Relaxed structures from a DFT study of Al on Ga's site at the perfect basal screw dislocation in GaN (P63mc)

They can include metastable forms and reference structures, such as a clean host or a free molecule. Learned potentials proposed many of the starting structures, and made any amorphous part.

The defect in the dipole's cell (AlGa287N288), relaxed in r2SCAN:
576
Lattice="16.6421 -15.5336 1.5917 16.5744 15.5336 -1.592 0 0 12.7345" pbc="T T T"
N 23.269 7.443 -0.685
Ga 10.365 8.083 -0.627
N 12.206 7.45 -0.475
Ga 21.431 8.088 -0.517
N 21.435 10.042 -0.496
Ga 12.21 10.669 -0.487
N 21.43 4.877 -0.406
Ga 12.22 5.5 -0.417
N 17.739 7.458 -0.408
Ga 15.898 8.091 -0.399
N 15.9 10.041 -0.402
Ga 17.739 10.679 -0.397
Ga 21.403 2.926 -0.259
N 15.906 4.865 -0.314
Ga 17.742 5.508 -0.325
N 17.735 12.63 -0.322
Ga 15.896 13.266 -0.297
N 12.205 2.262 -0.184
N 17.731 2.276 -0.143
Ga 15.897 2.915 -0.149
N 15.93 -0.317 0.135
Ga 17.759 0.33 0.11
N 21.445 -0.315 0.198
Ga 12.241 0.317 0.18
N 3.86 2.275 0.208
Ga 29.741 2.912 0.195
N 17.77 -2.901 0.322
Ga 15.93 -2.267 0.298
Ga 23.253 0.351 0.274
N 12.246 -2.918 0.389
Ga 21.462 -2.268 0.416
N 10.43 -0.325 0.377
N 26 2.248 0.352
Ga 10.413 -2.269 0.532
N 23.298 -2.891 0.628
Ga 7.61 2.904 0.562
N 7.613 4.853 0.611
Ga 26.051 5.49 0.63
N 10.404 -5.499 0.653
Ga 23.309 -4.847 0.655
N 27.012 -5.499 0.94
Ga 6.7 -4.85 0.938
Ga 24.202 8.085 0.885
N 6.69 -2.895 0.965
Ga 24.217 2.904 1.033
N 24.221 4.853 0.984
Ga 9.444 5.49 0.965
N 9.431 7.443 0.951
Ga 27.021 -2.268 1.061
N 20.501 7.461 1.09
Ga 13.135 8.086 1.124
N 13.138 10.035 1.11
Ga 20.505 10.678 1.113
N 28.854 -2.918 1.204
Ga 4.854 -2.271 1.175
N 27.038 -0.324 1.216
N 9.393 2.248 1.244
N 13.148 4.859 1.198
Ga 20.501 5.512 1.187
N 14.975 7.453 1.193
Ga 18.661 8.095 1.177
N 18.664 10.045 1.186
Ga 14.976 10.675 1.192
Ga 6.644 0.35 1.318
N 18.664 4.873 1.274
Ga 14.983 5.503 1.264
N 14.975 12.625 1.279
Ga 18.658 13.267 1.278
N 4.838 -0.32 1.391
Ga 28.848 0.317 1.413
N 20.47 2.276 1.378
Ga 13.138 2.912 1.397
Ga 18.647 2.923 1.431
N 32.536 -0.318 1.457
Ga 1.148 0.328 1.482
N 14.972 2.271 1.459
N 15 -13.263 1.724
N 18.686 -0.315 1.728
Ga 15.001 0.322 1.71
Ga 20.51 0.341 1.742
Ga 18.679 -12.612 1.753
N 13.177 -0.323 1.787
N 28.812 2.262 1.778
Ga 4.794 2.926 1.841
N 18.698 -10.661 1.912
Ga 15.015 -10.031 1.921
N 15.009 -2.909 1.906
Ga 18.693 -2.265 1.906
Ga 26.985 2.907 1.945
N 13.18 -10.674 1.987
Ga 20.534 -10.021 1.999
N 15.009 -8.08 1.993
Ga 18.695 -7.438 2.008
N 18.698 -5.487 1.998
Ga 15.009 -4.858 1.993
N 20.53 -2.9 2.009
Ga 13.171 -2.272 1.954
N 24.295 -0.312 2.019
Ga 9.446 0.319 1.96
N 6.59 2.242 2.025
N 20.534 -8.072 2.095
Ga 13.168 -7.447 2.061
N 13.172 -5.499 2.075
Ga 20.539 -4.853 2.071
N 9.464 -8.091 2.235
N 9.463 -2.907 2.166
Ga 24.248 -2.256 2.23
N 26.996 4.851 2.181
Ga 6.663 5.49 2.193
Ga 24.236 -7.448 2.301
N 24.242 -5.492 2.269
Ga 9.472 -4.857 2.258
N 7.634 -5.494 2.508
Ga 26.08 -4.856 2.519
Ga 7.64 -2.257 2.546
N 23.268 7.443 2.498
N 26.071 -2.906 2.611
N 10.389 4.851 2.597
Ga 23.271 5.489 2.586
Ga 10.366 8.083 2.557
N 12.207 7.45 2.709
Ga 21.432 8.091 2.668
N 21.436 10.044 2.689
Ga 12.21 10.668 2.696
N 3.922 -2.903 2.766
Ga 29.779 -2.272 2.823
N 7.688 -0.313 2.757
Ga 26.053 0.319 2.817
N 23.198 2.243 2.753
Ga 10.379 2.907 2.833
N 21.429 4.877 2.778
Ga 12.22 5.5 2.766
N 17.738 7.458 2.776
Ga 15.898 8.091 2.785
N 15.9 10.041 2.782
Ga 17.739 10.68 2.787
Ga 21.403 2.926 2.935
N 15.905 4.865 2.87
Ga 17.741 5.509 2.86
N 17.735 12.631 2.862
Ga 15.896 13.266 2.887
N 2.077 -0.316 3.048
N 29.783 -0.323 2.99
Ga 3.901 0.339 3.032
N 12.206 2.263 2.999
N 17.726 2.275 3.046
Ga 15.894 2.916 3.037
Ga 31.608 0.322 3.067
N 17.757 -13.259 3.322
Ga 15.925 -12.618 3.331
N 15.929 -0.317 3.319
Ga 17.757 0.329 3.294
N 21.445 -0.318 3.384
Ga 12.241 0.317 3.364
N 3.86 2.275 3.392
Ga 29.743 2.912 3.38
N 15.938 -10.669 3.499
Ga 17.774 -10.025 3.51
N 17.769 -2.902 3.506
Ga 15.93 -2.267 3.482
Ga 23.252 0.351 3.458
N 26 2.248 3.535
N 21.463 -10.657 3.592
Ga 12.253 -10.034 3.603
N 17.772 -8.075 3.593
Ga 15.931 -7.442 3.584
N 15.934 -5.492 3.587
Ga 17.773 -4.853 3.582
N 12.246 -2.918 3.573
Ga 21.462 -2.27 3.601
N 10.43 -0.324 3.561
N 12.24 -8.084 3.66
Ga 21.465 -7.441 3.701
N 21.469 -5.488 3.68
Ga 12.244 -4.865 3.673
Ga 10.413 -2.269 3.716
Ga 7.61 2.903 3.746
Ga 10.399 -7.451 3.812
N 10.404 -5.499 3.837
Ga 23.309 -4.847 3.838
N 23.298 -2.892 3.812
N 7.613 4.853 3.795
Ga 26.051 5.49 3.814
N 23.302 -8.089 3.872
N 27.012 -5.499 4.124
Ga 6.7 -4.849 4.122
N 6.69 -2.894 4.149
Ga 9.444 5.49 4.148
N 9.431 7.443 4.135
Ga 24.202 8.085 4.068
Ga 27.021 -2.268 4.245
Ga 24.217 2.903 4.218
N 24.221 4.853 4.168
N 20.5 7.461 4.275
Ga 13.135 8.086 4.308
N 13.138 10.035 4.294
Ga 20.505 10.678 4.298
N 28.854 -2.918 4.388
Ga 4.854 -2.272 4.359
N 27.037 -0.324 4.4
N 9.393 2.248 4.427
N 13.148 4.859 4.382
Ga 14.983 5.503 4.448
Ga 20.501 5.512 4.372
N 14.975 7.453 4.377
Ga 18.661 8.095 4.361
N 18.664 10.045 4.37
Ga 14.975 10.675 4.376
Ga 6.644 0.35 4.502
N 18.664 4.872 4.457
N 14.974 12.625 4.463
Ga 18.658 13.267 4.462
N 4.838 -0.32 4.575
N 32.536 -0.318 4.641
Ga 28.848 0.317 4.597
N 14.971 2.271 4.645
N 20.47 2.276 4.572
Ga 13.137 2.912 4.582
Ga 18.647 2.923 4.617
Ga 1.148 0.328 4.665
N 15.001 -13.263 4.909
Ga 18.679 -12.612 4.936
N 18.685 -0.315 4.912
Ga 15.001 0.322 4.894
Ga 20.509 0.34 4.927
N 13.176 -0.323 4.971
N 28.811 2.262 4.962
Ga 4.794 2.926 5.024
N 18.698 -10.661 5.096
Ga 15.015 -10.031 5.105
N 15.009 -2.909 5.09
Ga 13.171 -2.272 5.138
Ga 18.692 -2.265 5.09
Ga 9.446 0.318 5.144
Ga 26.984 2.907 5.129
N 13.18 -10.674 5.171
Ga 20.534 -10.02 5.182
N 15.009 -8.08 5.176
Ga 13.168 -7.447 5.245
Ga 18.695 -7.438 5.192
N 18.698 -5.487 5.182
Ga 15.009 -4.858 5.177
N 20.53 -2.9 5.194
N 24.295 -0.312 5.202
N 6.59 2.242 5.209
N 20.534 -8.072 5.279
N 13.172 -5.499 5.259
Ga 20.539 -4.853 5.255
N 9.463 -2.907 5.349
N 9.464 -8.091 5.418
Ga 9.472 -4.857 5.442
Ga 24.248 -2.256 5.414
N 26.996 4.85 5.365
Ga 6.663 5.49 5.376
Ga 24.236 -7.447 5.485
N 24.242 -5.492 5.453
N 7.634 -5.494 5.692
Ga 26.08 -4.856 5.702
Ga 7.64 -2.257 5.73
N 23.268 7.442 5.681
Ga 10.365 8.084 5.741
N 26.071 -2.906 5.795
N 10.388 4.851 5.781
Ga 23.271 5.488 5.77
N 7.688 -0.313 5.941
N 23.196 2.242 5.938
Ga 12.22 5.5 5.95
N 12.206 7.45 5.893
Ga 21.431 8.089 5.853
N 21.435 10.042 5.873
Ga 12.21 10.669 5.88
N 3.922 -2.903 5.95
Ga 29.778 -2.272 6.006
Ga 26.052 0.32 6.001
Ga 10.378 2.907 6.016
N 21.429 4.876 5.963
Ga 17.742 5.508 6.044
N 17.738 7.458 5.96
Ga 15.898 8.091 5.969
N 15.9 10.041 5.966
Ga 17.739 10.679 5.971
N 17.735 12.63 6.046
Ga 21.401 2.925 6.128
N 15.906 4.865 6.054
Ga 15.896 13.266 6.07
N 2.077 -0.316 6.232
N 29.783 -0.323 6.174
Ga 3.901 0.339 6.216
N 12.205 2.262 6.183
N 17.73 2.275 6.234
Ga 15.896 2.915 6.223
Ga 31.607 0.322 6.25
N 17.757 -13.259 6.506
Ga 15.925 -12.618 6.515
N 15.929 -0.317 6.503
Ga 12.241 0.317 6.548
Ga 17.757 0.329 6.479
N 21.443 -0.314 6.571
Ga 23.251 0.351 6.641
N 3.86 2.275 6.576
Ga 29.742 2.912 6.563
N 15.938 -10.669 6.683
Ga 17.774 -10.025 6.693
N 17.769 -2.901 6.691
Ga 15.93 -2.267 6.666
N 10.43 -0.325 6.745
N 25.996 2.248 6.719
N 21.463 -10.657 6.776
Ga 12.253 -10.034 6.787
N 12.24 -8.084 6.844
N 17.772 -8.075 6.777
Ga 15.931 -7.442 6.768
N 15.934 -5.492 6.77
Ga 17.773 -4.852 6.766
N 12.246 -2.918 6.757
Ga 21.461 -2.267 6.786
Ga 21.466 -7.441 6.885
N 21.47 -5.488 6.864
Ga 12.244 -4.866 6.856
Ga 10.413 -2.269 6.9
Ga 7.61 2.904 6.929
Ga 10.399 -7.451 6.996
N 10.404 -5.5 7.021
Ga 23.309 -4.846 7.023
N 23.298 -2.89 6.996
N 7.613 4.853 6.979
Ga 26.05 5.489 6.998
N 23.302 -8.09 7.055
N 27.012 -5.498 7.308
Ga 6.7 -4.85 7.307
N 6.69 -2.895 7.332
Ga 9.444 5.49 7.332
N 9.431 7.443 7.319
Ga 24.2 8.081 7.253
Ga 27.02 -2.268 7.428
Ga 24.209 2.903 7.406
N 24.22 4.852 7.352
Ga 4.854 -2.272 7.542
N 20.502 7.454 7.461
Ga 13.135 8.087 7.492
Ga 18.663 8.092 7.545
N 13.138 10.035 7.478
Ga 20.505 10.679 7.481
N 28.853 -2.918 7.571
N 27.035 -0.324 7.584
N 9.393 2.248 7.611
N 13.147 4.859 7.566
N 18.665 4.872 7.641
Ga 14.982 5.503 7.632
Ga 20.505 5.504 7.562
N 14.975 7.453 7.56
N 18.665 10.043 7.554
Ga 14.975 10.675 7.559
N 14.974 12.625 7.646
Ga 18.658 13.267 7.645
Ga 6.644 0.35 7.686
N 4.838 -0.32 7.758
N 32.536 -0.318 7.824
Ga 1.148 0.328 7.849
Ga 28.847 0.317 7.78
N 14.969 2.271 7.828
N 20.488 2.293 7.788
Ga 13.136 2.912 7.765
Ga 18.653 2.921 7.804
N 15.001 -13.263 8.092
Ga 18.679 -12.612 8.12
N 18.688 -0.312 8.096
Ga 15 0.322 8.077
Ga 20.511 0.347 8.115
N 28.809 2.262 8.145
N 13.176 -0.323 8.155
Ga 4.794 2.926 8.208
N 18.698 -10.661 8.279
Ga 15.015 -10.031 8.289
N 15.009 -2.909 8.273
Ga 13.171 -2.272 8.322
Ga 18.693 -2.263 8.274
Ga 9.445 0.318 8.327
Ga 26.982 2.907 8.311
N 13.18 -10.674 8.355
Ga 20.535 -10.02 8.366
N 15.009 -8.08 8.36
Ga 13.168 -7.447 8.428
Ga 18.695 -7.438 8.376
N 13.172 -5.499 8.442
N 18.698 -5.487 8.366
Ga 15.009 -4.858 8.36
Ga 20.538 -4.853 8.439
N 20.53 -2.901 8.377
N 24.291 -0.304 8.388
N 6.59 2.242 8.393
N 20.534 -8.072 8.462
N 9.463 -2.907 8.533
N 26.996 4.85 8.549
N 9.464 -8.092 8.602
N 24.242 -5.492 8.636
Ga 9.471 -4.858 8.626
Ga 24.246 -2.251 8.599
Ga 6.663 5.49 8.56
Ga 24.236 -7.447 8.669
N 7.633 -5.496 8.877
Ga 26.079 -4.855 8.886
Ga 7.64 -2.257 8.914
N 23.265 7.435 8.866
Ga 10.365 8.084 8.924
N 26.069 -2.904 8.978
N 10.388 4.851 8.964
Ga 23.263 5.479 8.954
Ga 21.432 8.091 9.035
N 3.922 -2.902 9.134
N 7.687 -0.313 9.125
N 23.154 2.263 9.127
N 21.428 4.823 9.145
Ga 12.22 5.5 9.134
N 12.206 7.45 9.076
N 17.738 7.457 9.143
N 15.9 10.041 9.149
N 21.436 10.043 9.056
Ga 12.21 10.669 9.064
Ga 29.778 -2.272 9.19
Ga 26.05 0.321 9.185
Ga 10.378 2.907 9.2
N 15.905 4.865 9.237
Ga 17.74 5.507 9.227
Ga 15.898 8.091 9.152
Ga 17.739 10.678 9.154
N 17.735 12.63 9.229
Al 21.401 2.923 9.29
Ga 15.896 13.265 9.254
N 2.077 -0.316 9.415
N 29.783 -0.323 9.357
Ga 3.901 0.339 9.399
Ga 31.607 0.322 9.434
N 12.205 2.262 9.367
N 17.724 2.275 9.414
Ga 15.894 2.915 9.405
N 17.757 -13.259 9.689
Ga 15.925 -12.618 9.699
N 15.929 -0.318 9.687
Ga 12.241 0.317 9.731
Ga 17.756 0.33 9.662
Ga 29.742 2.912 9.746
Ga 15.93 -2.267 9.849
N 21.445 -0.322 9.752
Ga 23.245 0.362 9.823
N 3.86 2.275 9.759
N 15.938 -10.669 9.867
Ga 17.774 -10.025 9.877
Ga 17.773 -4.851 9.949
N 12.246 -2.918 9.94
N 17.77 -2.9 9.874
N 10.43 -0.325 9.928
N 25.99 2.25 9.9
N 21.463 -10.657 9.959
Ga 12.252 -10.034 9.97
N 12.24 -8.084 10.027
N 17.772 -8.075 9.96
Ga 15.931 -7.442 9.952
N 15.934 -5.491 9.954
N 21.47 -5.488 10.047
Ga 12.244 -4.866 10.04
Ga 21.462 -2.271 9.969
Ga 21.465 -7.441 10.069
Ga 10.413 -2.269 10.083
Ga 7.61 2.903 10.113
N 23.302 -8.09 10.239
Ga 10.399 -7.451 10.18
N 10.404 -5.5 10.204
Ga 23.309 -4.847 10.206
N 23.299 -2.892 10.179
N 7.613 4.853 10.162
Ga 26.05 5.49 10.18
Ga 24.2 8.082 10.434
N 27.012 -5.498 10.491
Ga 6.7 -4.849 10.49
N 6.69 -2.894 10.516
N 24.22 4.854 10.535
Ga 9.444 5.49 10.515
N 9.431 7.443 10.502
Ga 27.02 -2.267 10.612
Ga 24.207 2.904 10.579
N 20.503 7.452 10.638
Ga 4.854 -2.271 10.726
N 13.147 4.859 10.749
Ga 20.505 5.502 10.732
N 14.975 7.453 10.744
Ga 13.135 8.087 10.675
Ga 18.663 8.091 10.727
N 13.138 10.035 10.661
N 18.665 10.042 10.737
Ga 14.975 10.675 10.743
Ga 20.505 10.679 10.664
N 28.853 -2.917 10.755
N 27.037 -0.322 10.766
N 9.393 2.248 10.794
N 18.664 4.872 10.824
Ga 14.982 5.503 10.815
N 14.974 12.625 10.83
Ga 18.658 13.267 10.829
N 4.838 -0.32 10.942
Ga 6.644 0.35 10.869
N 20.496 2.292 10.89
Ga 13.136 2.912 10.949
N 32.536 -0.318 11.008
Ga 1.148 0.328 11.032
Ga 28.848 0.318 10.964
N 14.969 2.271 11.011
Ga 18.658 2.92 10.977
N 15 -13.263 11.276
Ga 18.679 -12.612 11.303
N 13.176 -0.323 11.338
N 18.69 -0.31 11.278
Ga 15.001 0.322 11.261
Ga 20.512 0.352 11.289
N 28.808 2.263 11.328
Ga 4.794 2.926 11.391
N 13.18 -10.674 11.538
N 18.698 -10.661 11.463
Ga 15.015 -10.031 11.472
Ga 20.535 -10.021 11.55
N 15.009 -8.08 11.544
N 18.698 -5.487 11.549
Ga 15.009 -4.858 11.544
N 15.009 -2.908 11.457
Ga 13.171 -2.272 11.505
Ga 18.694 -2.262 11.457
Ga 9.445 0.318 11.511
Ga 26.981 2.908 11.494
N 20.534 -8.072 11.646
Ga 13.168 -7.447 11.612
Ga 18.695 -7.438 11.559
N 13.172 -5.499 11.626
Ga 20.538 -4.853 11.623
N 20.53 -2.901 11.561
N 24.295 -0.31 11.569
N 6.59 2.242 11.576
N 9.463 -2.907 11.717
N 26.995 4.851 11.731
Ga 6.663 5.49 11.744
N 9.464 -8.091 11.785
N 24.242 -5.492 11.82
Ga 9.471 -4.858 11.809
Ga 24.248 -2.254 11.781
Ga 24.236 -7.448 11.852
N 7.634 -5.496 12.059
Ga 26.08 -4.855 12.07
Ga 7.64 -2.257 12.097
N 10.388 4.851 12.148
Ga 23.272 5.489 12.138
N 26.071 -2.905 12.162
N 3.922 -2.902 12.317
N 7.687 -0.313 12.308
N 23.199 2.243 12.305
Ga 29.778 -2.272 12.373
Ga 26.052 0.32 12.368
Ga 10.378 2.907 12.384
N 29.783 -0.323 12.54
N 2.077 -0.316 12.599
Ga 3.901 0.339 12.583
Ga 31.608 0.322 12.617
N 17.757 -13.259 12.873
Ga 15.925 -12.618 12.882
N 15.938 -10.669 13.05
N 21.463 -10.657 13.143
Ga 17.774 -10.025 13.061
N 17.772 -8.075 13.144
Ga 15.931 -7.442 13.135
N 15.934 -5.492 13.137
Ga 17.773 -4.852 13.132
Ga 12.252 -10.034 13.154
N 12.24 -8.084 13.211
N 21.47 -5.488 13.231
Ga 12.244 -4.865 13.223
Ga 21.465 -7.441 13.252
N 23.302 -8.09 13.423
Ga 10.398 -7.451 13.363
